Relaxed structures from a DFT study of Ge on Zr's site in HfZrO4 (P-1)

They can include metastable forms and reference structures, such as a clean host or a free molecule. Learned potentials proposed many of the starting structures, and made any amorphous part.

A periodic cell (GeHf12O48Zr11), relaxed in r2SCAN:
72
Lattice="-6.0065 5.1987 -5.2178 -6.0416 -5.2094 -5.2139 -3.3502 0.0228 10.493" pbc="T T T"
O -8.592 -0.894 -7.038
Ge -10.143 0.147 -6.893
Hf -7.376 -2.38 -6.294
Hf -7.419 2.751 -6.318
O -9.215 1.582 -6.029
O -10.898 -0.995 -5.477
O -6.264 1.263 -5.104
O -6.267 -3.926 -5.029
O -11.549 1.488 -4.852
O -8.14 3.444 -4.462
O -8.119 -1.718 -4.426
Hf -9.801 -2.809 -4.1
Hf -9.855 2.351 -4.093
Zr -6.917 -0.234 -3.682
Zr -12.045 -0.142 -3.691
O -8.63 0.888 -3.381
O -5.267 3.852 -2.754
O -5.35 -1.41 -2.712
O -10.483 -1.348 -2.749
O -5.812 1.361 -2.48
O -10.916 1.342 -2.384
O -5.686 -3.987 -2.312
O -12.792 -0.877 -1.771
O -7.636 -0.907 -1.789
O -2.549 -0.926 -1.814
O -7.657 4.284 -1.839
Zr -9.317 0.234 -1.466
Zr -4.241 0.237 -1.503
Zr -14.51 0.216 -1.445
Hf -6.41 2.882 -1.084
Hf -6.433 -2.423 -1.022
O -8.179 -3.487 -0.754
O -3.032 1.729 -0.786
O -8.126 1.752 -0.76
O -10.042 -1.275 -0.102
O -4.915 -1.209 -0.093
O -5.344 1.378 0.144
O -10.457 1.296 0.188
O -12.357 -1.724 0.825
O -7.292 -1.648 0.814
O -7.153 3.517 0.795
Hf -8.944 -2.807 1.121
Hf -8.886 2.418 1.119
Zr -0.897 -0.263 1.514
Zr -11.133 -0.22 1.535
Zr -6.034 -0.199 1.539
O -2.588 0.922 1.829
O -7.807 -4.303 1.871
O -12.881 0.842 1.895
O -7.74 0.926 1.861
O -4.462 -1.351 2.517
O -9.615 -1.347 2.542
O -9.573 3.844 2.54
O -10.101 -3.847 2.818
O -10.073 1.345 2.784
O -4.912 1.357 2.762
O -6.765 -0.888 3.452
Zr -3.349 0.235 3.735
Zr -8.482 0.234 3.761
Hf -5.571 2.842 4.144
Hf -5.579 -2.38 4.184
O -7.284 -3.487 4.507
O -7.277 1.739 4.457
O -4.004 -1.262 5.139
O -9.172 3.911 5.135
O -9.133 -1.276 5.162
O -4.473 1.294 5.381
O -6.324 -1.74 6.081
Hf -8.024 2.398 6.339
Hf -8.029 -2.82 6.4
Zr -5.131 -0.209 6.785
O -6.866 0.887 7.067

A periodic cell (GeHf12O48Zr11, charge +2), relaxed in r2SCAN:
72
Lattice="-6.0065 5.1987 -5.2178 -6.0416 -5.2094 -5.2139 -3.3502 0.0228 10.493" pbc="T T T"
O -8.623 -0.866 -6.996
Ge -10.313 -0.105 -7.02
Hf -7.37 -2.379 -6.291
O -10.049 1.387 -5.811
O -10.979 -1.098 -5.483
O -6.27 -3.895 -5.075
O -6.261 1.304 -5.122
O -11.318 1.444 -4.998
O -8.094 3.408 -4.543
O -8.124 -1.716 -4.423
Hf -9.806 -2.82 -4.121
Hf -9.778 2.498 -3.932
Zr -12.044 -0.255 -3.673
Zr -6.924 -0.211 -3.699
O -8.609 0.943 -3.388
O -10.46 -1.343 -2.752
O -5.262 3.831 -2.765
O -5.347 -1.4 -2.704
O -5.791 1.343 -2.488
O -5.845 -4.014 -2.41
O -10.926 1.384 -2.415
O -7.676 4.236 -1.88
O -2.514 -0.989 -1.82
O -12.763 -0.896 -1.795
O -7.652 -0.894 -1.81
Zr -9.362 0.225 -1.477
Zr -4.218 0.213 -1.492
Zr -14.441 0.29 -1.467
Hf -6.458 -2.361 -1.099
Hf -6.465 2.808 -1.087
O -8.134 -3.497 -0.752
O -8.164 1.72 -0.753
O -3.016 1.713 -0.793
O -10.022 -1.277 -0.092
O -4.876 -1.234 -0.065
O -5.35 1.344 0.136
O -10.487 1.285 0.188
O -12.355 -1.699 0.841
O -7.216 -1.696 0.786
O -7.181 3.479 0.803
Hf -8.92 -2.787 1.117
Hf -8.908 2.394 1.117
Zr -6.038 -0.184 1.54
Zr -0.917 -0.196 1.504
Zr -11.147 -0.2 1.559
O -7.758 0.897 1.85
O -2.619 0.894 1.806
O -7.677 -4.242 1.855
O -12.9 0.889 2.029
O -9.633 -1.317 2.545
O -9.487 3.892 2.543
O -4.446 -1.293 2.572
O -10.033 -3.828 2.789
O -10.075 1.401 2.794
O -4.903 1.37 2.766
O -6.779 -0.91 3.437
Zr -8.471 0.216 3.756
Zr -3.331 0.246 3.755
Hf -10.491 2.93 4.147
Hf -5.581 -2.363 4.215
Hf -5.546 2.826 4.163
O -7.26 1.729 4.469
O -7.242 -3.502 4.565
O -9.075 3.986 5.143
O -9.137 -1.257 5.17
O -3.998 -1.263 5.162
O -4.443 1.302 5.384
O -6.332 -1.72 6.09
Hf -7.975 2.355 6.342
Hf -8.046 -2.809 6.411
Zr -5.111 -0.209 6.783
O -6.824 0.888 7.089

A periodic cell (GeHf12O48Zr11, charge -2), relaxed in r2SCAN:
72
Lattice="-6.0065 5.1987 -5.2178 -6.0416 -5.2094 -5.2139 -3.3502 0.0228 10.493" pbc="T T T"
O -8.364 -0.837 -7.007
Ge -10.029 0.228 -6.783
Hf -7.357 -2.418 -6.296
Hf -7.357 2.811 -6.286
O -9.052 1.778 -5.998
O -6.272 -3.967 -5.163
O -11.009 -1.42 -5.153
O -6.257 1.249 -5.094
O -11.498 1.382 -4.93
O -8.105 -1.779 -4.388
O -8.102 3.467 -4.404
Hf -9.859 -2.813 -4.106
Hf -9.819 2.355 -4.128
Zr -6.911 -0.259 -3.673
Zr -12.02 -0.227 -3.691
O -8.635 0.85 -3.394
O -5.449 3.708 -2.781
O -5.277 -1.353 -2.709
O -6.006 -3.747 -2.628
O -10.432 -1.364 -2.64
O -5.825 1.285 -2.457
O -10.921 1.325 -2.409
O -12.772 -0.885 -1.756
O -7.616 -0.907 -1.767
O -2.486 -0.857 -1.789
O -7.646 4.329 -1.757
Zr -14.509 0.216 -1.487
Zr -9.339 0.206 -1.466
Zr -4.245 0.204 -1.491
Hf -6.429 -2.458 -1.074
Hf -6.431 2.841 -1.058
O -8.21 -3.464 -0.787
O -8.153 1.729 -0.766
O -3.066 1.77 -0.822
O -10.042 -1.279 -0.057
O -4.889 -1.29 -0.098
O -5.371 1.224 0.135
O -10.481 1.28 0.165
O -7.254 -1.706 0.819
O -7.288 3.521 0.824
O -12.363 -1.743 0.872
Hf -8.933 -2.82 1.115
Hf -8.922 2.396 1.122
Zr -6.033 -0.244 1.53
Zr -0.87 -0.222 1.549
Zr -11.15 -0.22 1.568
O -7.787 -4.328 1.834
O -2.68 0.817 1.786
O -12.851 0.909 1.814
O -7.75 0.887 1.837
O -9.498 -1.364 2.53
O -4.465 -1.376 2.516
O -9.569 3.865 2.523
O -10.099 -3.835 2.754
O -10.043 1.375 2.78
O -4.959 1.365 2.756
O -6.748 -0.876 3.471
Zr -8.484 0.219 3.748
Zr -3.35 0.222 3.713
Hf -5.582 -2.396 4.177
Hf -5.566 2.822 4.178
O -7.305 -3.462 4.449
O -7.287 1.741 4.448
O -4.026 -1.275 5.128
O -9.11 3.927 5.134
O -9.136 -1.283 5.172
O -4.483 1.282 5.362
O -6.338 -1.731 6.07
Hf -8.079 -2.831 6.367
Hf -8.056 2.378 6.363
Zr -5.15 -0.216 6.769
O -6.869 0.883 7.062

A periodic cell (GeHf12O48Zr11, charge -1, atomic moments summing to 0.9 μB), relaxed in r2SCAN:
72
Lattice="-6.0065 5.1987 -5.2178 -6.0416 -5.2094 -5.2139 -3.3502 0.0228 10.493" pbc="T T T"
O -8.483 -0.845 -7.002
Ge -10.011 0.248 -6.851
Hf -7.373 -2.41 -6.286
Hf -7.366 2.803 -6.293
O -9.104 1.707 -6.019
O -10.947 -1.321 -5.235
O -6.284 -3.942 -5.124
O -6.26 1.261 -5.093
O -11.487 1.379 -4.947
O -8.106 -1.762 -4.39
O -8.114 3.446 -4.421
Hf -9.857 -2.797 -4.11
Hf -9.844 2.359 -4.109
Zr -12.02 -0.209 -3.69
Zr -6.92 -0.238 -3.673
O -8.644 0.863 -3.392
O -10.449 -1.356 -2.66
O -5.305 -1.35 -2.71
O -5.359 3.791 -2.746
O -5.899 -3.813 -2.543
O -5.823 1.333 -2.466
O -10.929 1.341 -2.408
O -12.778 -0.882 -1.756
O -7.621 -0.897 -1.766
O -2.51 -0.878 -1.79
O -7.649 4.317 -1.78
Zr -14.506 0.218 -1.47
Zr -9.332 0.221 -1.466
Zr -4.251 0.218 -1.492
Hf -6.435 -2.446 -1.058
Hf -6.415 2.863 -1.059
O -8.203 -3.469 -0.773
O -8.152 1.742 -0.76
O -3.058 1.757 -0.808
O -10.033 -1.275 -0.064
O -4.899 -1.273 -0.093
O -5.371 1.265 0.14
O -10.485 1.283 0.176
O -7.26 -1.7 0.83
O -7.24 3.511 0.826
O -12.357 -1.725 0.865
Hf -8.937 -2.822 1.122
Hf -8.91 2.407 1.122
Zr -6.037 -0.228 1.537
Zr -0.881 -0.225 1.548
Zr -11.125 -0.222 1.55
O -7.758 0.894 1.849
O -2.653 0.855 1.8
O -7.783 -4.317 1.851
O -12.871 0.891 1.888
O -9.574 -1.352 2.544
O -4.468 -1.362 2.52
O -9.57 3.857 2.538
O -10.095 -3.837 2.778
O -10.061 1.365 2.786
O -4.95 1.367 2.759
O -6.764 -0.883 3.471
Zr -3.352 0.229 3.719
Zr -8.48 0.235 3.763
Hf -5.586 -2.387 4.185
Hf -5.566 2.831 4.173
O -7.294 -3.481 4.495
O -7.285 1.747 4.462
O -4.024 -1.272 5.137
O -9.132 3.93 5.146
O -9.14 -1.276 5.171
O -4.481 1.287 5.372
O -6.339 -1.736 6.085
Hf -8.082 -2.809 6.379
Hf -8.047 2.4 6.369
Zr -5.148 -0.211 6.781
O -6.868 0.893 7.07

A periodic cell (GeHf24O96Zr23), relaxed in r2SCAN:
144
Lattice="4.2063 -10.4216 -5.2528 -4.2767 -10.3946 5.2606 -6.9153 -0.0147 -10.4522" pbc="T T T"
Zr -3.585 -10.672 -14.17
O -2.345 -9.209 -12.799
O -4.338 -11.324 -12.296
O -4.307 -6.119 -12.277
Ge -0.804 -10.283 -12.169
Hf -3.111 -12.754 -11.579
Hf -3.106 -7.651 -11.516
O -4.847 -13.873 -11.279
O -4.859 -8.694 -11.256
O -1.56 -11.415 -10.75
O -6.727 -16.904 -10.563
O -6.712 -11.698 -10.577
O -6.722 -6.499 -10.574
O -6.685 -1.292 -10.581
O -2.044 -14.272 -10.354
O -2.218 -8.944 -10.132
O -3.844 -12.145 -9.683
O -3.953 -6.885 -9.675
O -3.917 -17.379 -9.648
Hf -5.591 -13.222 -9.392
Hf -0.525 -8.082 -9.371
Hf -5.62 -8.019 -9.371
Hf -5.576 -2.829 -9.386
Hf -5.615 -18.458 -9.326
Zr -2.724 -15.835 -8.951
Zr -2.708 -10.574 -8.973
Zr -2.701 -5.44 -8.954
Zr -7.858 -15.854 -8.921
Zr -7.844 -10.641 -8.934
Zr -7.83 -5.431 -8.933
O -4.45 -14.747 -8.672
O 0.702 -9.545 -8.653
O -4.473 -9.534 -8.646
O -4.411 -4.313 -8.646
O -6.253 -11.777 -7.966
O -1.14 -11.782 -8.022
O -6.251 -6.558 -7.952
O -1.134 -6.586 -7.968
O -6.162 -1.357 -7.98
O -6.3 -17.034 -7.947
O -6.752 -14.276 -7.727
O -1.636 -14.281 -7.73
O -6.765 -9.055 -7.712
O -1.588 -9.087 -7.665
O -6.731 -3.838 -7.725
O -3.488 -16.544 -7.057
O 1.697 -11.326 -7.057
O -8.565 -11.295 -7.02
O -3.435 -11.288 -7.034
O -8.558 -6.091 -7.009
O -3.427 -6.089 -7.026
Zr -5.19 -15.401 -6.743
Zr -5.16 -10.189 -6.748
Zr -0.017 -10.205 -6.745
Zr -5.148 -4.972 -6.749
Hf -2.364 -18.068 -6.33
Hf -7.389 -12.809 -6.318
Hf -2.278 -12.8 -6.342
Hf -7.383 -7.594 -6.305
Hf -2.25 -7.599 -6.311
O -4.151 -19.252 -6.044
O -9.107 -13.883 -6.024
O -3.982 -13.898 -6.036
O -9.087 -8.69 -5.982
O -3.971 -8.67 -6.023
O 1.186 -8.705 -6.025
O -3.944 -3.467 -6.027
O -0.76 -16.936 -5.369
O -0.707 -11.712 -5.367
O -5.851 -16.858 -5.329
O -5.813 -11.697 -5.346
O -5.822 -6.459 -5.333
O -0.678 -6.491 -5.349
O -1.178 -14.361 -5.119
O -6.309 -14.326 -5.105
O -6.29 -9.126 -5.099
O -1.145 -9.141 -5.093
O -1.147 -3.93 -5.128
O -3.087 -17.391 -4.481
O 2.124 -6.934 -4.46
O -3.025 -12.159 -4.428
O 2.115 -12.152 -4.447
O -8.139 -12.146 -4.433
O -3.007 -6.941 -4.415
O -2.973 -1.735 -4.439
Hf 0.39 -13.241 -4.155
Hf -4.74 -13.241 -4.137
Hf -4.722 -8.02 -4.127
Hf 0.421 -8.031 -4.143
Hf -4.667 -2.818 -4.126
Zr -1.862 -15.875 -3.733
Zr -6.925 -10.647 -3.721
Zr -1.83 -10.642 -3.714
Zr -1.798 -5.43 -3.71
O -3.579 -14.761 -3.438
O 1.566 -14.738 -3.442
O -8.678 -9.586 -3.367
O -3.561 -9.536 -3.421
O 1.627 -9.505 -3.417
O -3.537 -4.316 -3.418
O -0.264 -16.974 -2.743
O -5.4 -11.77 -2.716
O -0.243 -11.769 -2.749
O -5.376 -6.576 -2.715
O -0.226 -6.569 -2.738
O -0.751 -19.47 -2.47
O -5.869 -14.254 -2.477
O -0.75 -14.268 -2.506
O -5.872 -9.073 -2.477
O -0.718 -9.062 -2.495
O -0.704 -3.86 -2.509
O -2.579 -16.525 -1.818
O -7.734 -11.291 -1.803
O -2.551 -11.294 -1.797
O -2.54 -6.087 -1.799
Zr -4.295 -15.395 -1.508
Zr 0.848 -15.376 -1.521
Zr -4.274 -10.187 -1.498
Zr 0.863 -10.18 -1.526
Zr -4.274 -5 -1.495
Zr 0.898 -4.999 -1.533
Hf -1.384 -17.997 -1.07
Hf -6.521 -12.784 -1.069
Hf -1.37 -12.804 -1.09
Hf -1.365 -7.594 -1.085
Hf -1.335 -2.402 -1.089
O -3.089 -13.884 -0.801
O -3.083 -8.675 -0.792
O -3.06 -3.48 -0.793
O -4.936 -11.687 -0.104
O -0.26 -14.322 0.115
O -5.416 -9.134 0.138
O -0.275 -9.123 0.115
O -0.237 -3.926 0.108
O -0.282 -19.523 0.189
O -2.125 -12.143 0.804
O -2.128 -6.931 0.809
Hf -3.843 -13.221 1.1
Hf -3.838 -8.016 1.103
Zr -6.062 -10.624 1.552
O -2.672 -14.73 1.805
O -2.662 -9.523 1.815
O -4.473 -11.761 2.518
Zr -3.369 -10.177 3.739

A periodic cell (GeHf24O96Zr23, charge +2), relaxed in r2SCAN:
144
Lattice="4.2063 -10.4216 -5.2528 -4.2767 -10.3946 5.2606 -6.9153 -0.0147 -10.4522" pbc="T T T"
Zr -3.642 -10.637 -14.204
O -2.503 -9.232 -12.894
O -4.353 -11.355 -12.312
Ge -0.983 -10.533 -12.308
O -4.314 -6.113 -12.286
Hf -3.189 -12.828 -11.577
Hf -3.136 -7.604 -11.603
O -4.877 -13.919 -11.254
O -4.822 -8.716 -11.266
O -0.697 -9.074 -11.086
O -1.648 -11.538 -10.751
O -6.737 -16.914 -10.571
O -6.704 -11.71 -10.572
O -6.692 -6.506 -10.578
O -6.692 -1.292 -10.584
O -1.961 -9 -10.291
O -3.931 -17.384 -9.663
O -3.88 -12.197 -9.659
O -3.861 -6.97 -9.687
Hf -5.631 -13.259 -9.366
Hf -5.597 -8.028 -9.381
Hf -5.581 -2.855 -9.43
Hf -5.641 -18.461 -9.344
Hf -0.448 -7.929 -9.216
Zr -2.737 -15.853 -8.961
Zr -2.708 -5.424 -8.961
Zr -7.873 -15.847 -8.942
Zr -2.721 -10.692 -8.945
Zr -7.831 -10.646 -8.937
Zr -7.828 -5.438 -8.942
O -4.449 -14.77 -8.651
O -4.388 -9.531 -8.671
O 0.715 -9.483 -8.666
O -4.429 -4.344 -8.685
O -6.301 -17.036 -7.952
O -6.245 -11.784 -7.962
O -1.131 -11.777 -8.025
O -6.24 -6.566 -7.964
O -6.172 -1.379 -8.001
O -1.117 -6.529 -7.925
O -6.747 -14.289 -7.719
O -1.635 -14.276 -7.742
O -6.716 -9.067 -7.724
O -1.611 -9.042 -7.709
O -6.739 -3.843 -7.748
O -3.479 -16.63 -7.066
O -3.435 -11.321 -7.055
O 1.69 -11.295 -7.068
O -8.561 -11.306 -7.031
O -8.56 -6.113 -7.025
O -3.434 -6.088 -7.041
Zr -0.031 -10.194 -6.754
Zr -5.161 -4.987 -6.761
Zr -5.169 -15.416 -6.732
Zr -5.158 -10.198 -6.75
Hf -7.384 -12.804 -6.319
Hf -2.266 -12.823 -6.323
Hf -7.385 -7.605 -6.308
Hf -2.268 -7.587 -6.294
O -3.963 -3.456 -6.056
O -9.1 -13.889 -6.028
O -3.97 -13.924 -6.02
O -9.066 -8.732 -5.957
O -3.972 -8.683 -6.023
O 1.162 -8.689 -6.045
O -0.711 -11.694 -5.369
O -5.817 -16.882 -5.309
O -5.817 -11.695 -5.341
O -5.825 -6.479 -5.336
O -0.684 -6.472 -5.342
O -6.309 -14.327 -5.105
O -1.17 -14.334 -5.122
O -6.295 -9.139 -5.096
O -1.164 -9.128 -5.109
O -6.269 -3.899 -5.116
O -1.152 -3.902 -5.134
O -3.036 -17.406 -4.548
O 2.109 -12.152 -4.464
O 2.119 -6.938 -4.467
O -3.036 -12.151 -4.431
O -8.156 -12.121 -4.423
O -3.012 -6.933 -4.42
O -3.001 -1.711 -4.446
Hf 0.399 -13.225 -4.15
Hf 0.402 -8.018 -4.154
Hf -4.685 -2.82 -4.161
Hf -4.747 -13.227 -4.134
Hf -4.715 -8.024 -4.146
Zr -1.842 -15.824 -3.707
Zr -6.946 -10.625 -3.707
Zr -1.831 -10.636 -3.718
Zr -1.789 -5.417 -3.718
O -3.578 -14.754 -3.434
O 1.564 -14.739 -3.446
O -3.578 -9.542 -3.426
O 1.58 -9.521 -3.445
O -3.52 -4.29 -3.44
O -8.707 -9.545 -3.257
O -0.27 -16.974 -2.747
O -0.25 -11.772 -2.744
O -5.442 -11.739 -2.708
O -0.219 -6.561 -2.74
O -5.308 -6.532 -2.719
O -0.741 -19.469 -2.49
O -0.756 -14.276 -2.508
O -5.872 -14.235 -2.481
O -0.727 -9.058 -2.498
O -5.888 -9.019 -2.466
O -0.703 -3.844 -2.521
O -2.6 -16.53 -1.841
O -7.772 -11.25 -1.765
O -2.556 -11.287 -1.799
O -2.514 -6.063 -1.803
Zr -4.293 -15.357 -1.489
Zr 0.839 -15.407 -1.531
Zr -4.266 -10.183 -1.502
Zr 0.861 -10.19 -1.529
Zr 0.871 -4.99 -1.547
Zr -4.212 -4.924 -1.521
Hf -1.395 -18.005 -1.085
Hf -6.531 -12.772 -1.061
Hf -1.367 -12.793 -1.09
Hf -1.356 -7.591 -1.092
Hf -6.294 -7.492 -1.11
Hf -1.331 -2.377 -1.107
O -3.087 -13.867 -0.8
O -3.093 -8.656 -0.798
O -3.052 -3.437 -0.803
O -4.948 -11.661 -0.101
O -4.877 -6.44 -0.113
O -0.298 -19.522 0.139
O -0.286 -14.333 0.111
O -5.424 -9.086 0.125
O -0.249 -9.127 0.109
O -0.246 -3.931 0.083
O -2.124 -12.13 0.798
O -2.105 -6.939 0.804
Hf -3.842 -13.202 1.099
Hf -3.803 -8.022 1.121
Zr -6.068 -10.605 1.546
O -2.678 -14.725 1.799
O -2.635 -9.512 1.822
O -4.48 -11.746 2.509
Zr -3.37 -10.187 3.732

A periodic cell (GeHf24O96Zr23, charge -2), relaxed in r2SCAN:
144
Lattice="4.2063 -10.4216 -5.2528 -4.2767 -10.3946 5.2606 -6.9153 -0.0147 -10.4522" pbc="T T T"
Zr -3.562 -10.649 -14.145
O -2.682 -8.948 -13.124
O -4.29 -6.119 -12.26
O -4.342 -11.299 -12.243
Ge -0.66 -10.184 -12.051
Hf -3.095 -7.674 -11.559
Hf -3.134 -12.795 -11.543
O -4.871 -13.903 -11.257
O -4.871 -8.679 -11.264
O -6.735 -16.915 -10.556
O -6.738 -11.706 -10.557
O -6.705 -6.501 -10.557
O -6.673 -1.301 -10.588
O -1.675 -11.852 -10.417
O -2.16 -9.022 -10.196
O -3.928 -17.363 -9.652
O -3.997 -12.107 -9.662
O -3.926 -6.92 -9.655
Hf -5.624 -13.237 -9.362
Hf -0.488 -8.06 -9.396
Hf -5.597 -8.039 -9.362
Hf -5.605 -2.852 -9.355
Hf -5.671 -18.461 -9.348
Zr -2.685 -10.646 -8.964
Zr -2.697 -5.459 -8.95
Zr -7.845 -15.867 -8.903
Zr -2.73 -15.866 -8.942
Zr -7.841 -10.648 -8.915
Zr -7.815 -5.449 -8.908
O 0.695 -9.562 -8.674
O -4.446 -14.737 -8.649
O -4.458 -9.551 -8.647
O -4.417 -4.345 -8.645
O -1.105 -6.584 -7.967
O -6.363 -1.511 -8.01
O -6.22 -16.941 -7.938
O -6.27 -11.781 -7.936
O -1.09 -11.775 -7.911
O -6.242 -6.598 -7.936
O -6.764 -14.264 -7.701
O -1.625 -14.261 -7.729
O -6.759 -9.078 -7.703
O -1.585 -9.083 -7.681
O -6.732 -3.936 -7.685
O -3.421 -16.472 -7.005
O -8.568 -11.298 -6.994
O -3.425 -11.304 -7.026
O 1.718 -11.298 -7.043
O -8.557 -6.111 -7.003
O -3.402 -6.102 -7.015
Zr -5.175 -15.399 -6.73
Zr -5.149 -10.201 -6.744
Zr -0.019 -10.207 -6.74
Zr -5.142 -5.004 -6.723
Hf -2.277 -18.008 -6.305
Hf -7.398 -12.808 -6.287
Hf -2.25 -12.801 -6.311
Hf -7.383 -7.616 -6.287
Hf -2.23 -7.614 -6.313
O -3.972 -19.032 -6.004
O -9.112 -13.89 -6.013
O -3.972 -13.875 -6.023
O -9.1 -8.685 -6.009
O -3.947 -8.69 -6.023
O 1.171 -8.674 -6.05
O -3.953 -3.459 -6.037
O -5.834 -16.878 -5.321
O -0.692 -16.901 -5.34
O -5.823 -11.701 -5.33
O -0.681 -11.699 -5.322
O -5.796 -6.523 -5.327
O -0.667 -6.499 -5.345
O -6.303 -14.335 -5.088
O -1.162 -14.345 -5.111
O -6.266 -9.142 -5.104
O -1.142 -9.144 -5.093
O -6.267 -3.994 -5.096
O -1.127 -3.949 -5.111
O -3.016 -17.348 -4.397
O -8.152 -12.158 -4.379
O -2.999 -12.157 -4.412
O 2.11 -12.155 -4.449
O -2.981 -6.965 -4.407
O 2.142 -6.964 -4.437
O -2.971 -1.769 -4.409
Hf -4.722 -13.234 -4.126
Hf 0.416 -13.231 -4.143
Hf -4.708 -8.029 -4.127
Hf 0.429 -8.042 -4.137
Hf -4.725 -2.805 -4.123
Zr -1.826 -15.846 -3.703
Zr -6.94 -10.637 -3.696
Zr -1.805 -10.642 -3.692
Zr -1.8 -5.438 -3.699
O 1.542 -9.582 -3.453
O 1.572 -14.754 -3.436
O -3.556 -14.742 -3.413
O -8.639 -9.5 -3.425
O -3.535 -9.544 -3.421
O -3.527 -4.359 -3.425
O -0.247 -16.982 -2.725
O -5.298 -11.778 -2.731
O -0.236 -11.786 -2.717
O -5.335 -6.556 -2.717
O -0.21 -6.577 -2.726
O -0.763 -19.465 -2.517
O -5.866 -14.263 -2.469
O -0.731 -14.267 -2.485
O -0.732 -9.059 -2.479
O -5.83 -9.039 -2.488
O -0.692 -3.861 -2.489
O -2.549 -16.486 -1.776
O -2.531 -11.286 -1.771
O -7.506 -11.225 -1.763
O -2.514 -6.085 -1.776
Zr -4.286 -15.401 -1.498
Zr 0.854 -15.394 -1.508
Zr -4.275 -10.197 -1.506
Zr 0.869 -10.194 -1.514
Zr -4.249 -4.982 -1.509
Zr 0.902 -5.006 -1.519
Hf -1.382 -18.011 -1.08
Hf -6.495 -12.806 -1.053
Hf -1.371 -12.808 -1.071
Hf -1.351 -7.602 -1.071
Hf -1.329 -2.385 -1.074
O -3.093 -13.878 -0.787
O -3.075 -8.672 -0.795
O -3.051 -3.469 -0.797
O -4.923 -11.697 -0.089
O -0.302 -19.558 0.062
O -0.286 -14.344 0.128
O -5.39 -9.135 0.132
O -0.267 -9.134 0.131
O -0.245 -3.936 0.126
O -2.123 -12.161 0.835
O -2.103 -6.956 0.829
Hf -3.84 -13.231 1.119
Hf -3.826 -8.023 1.105
Zr -6.069 -10.632 1.541
O -2.668 -14.748 1.817
O -2.66 -9.539 1.807
O -4.477 -11.764 2.516
Zr -3.388 -10.183 3.729
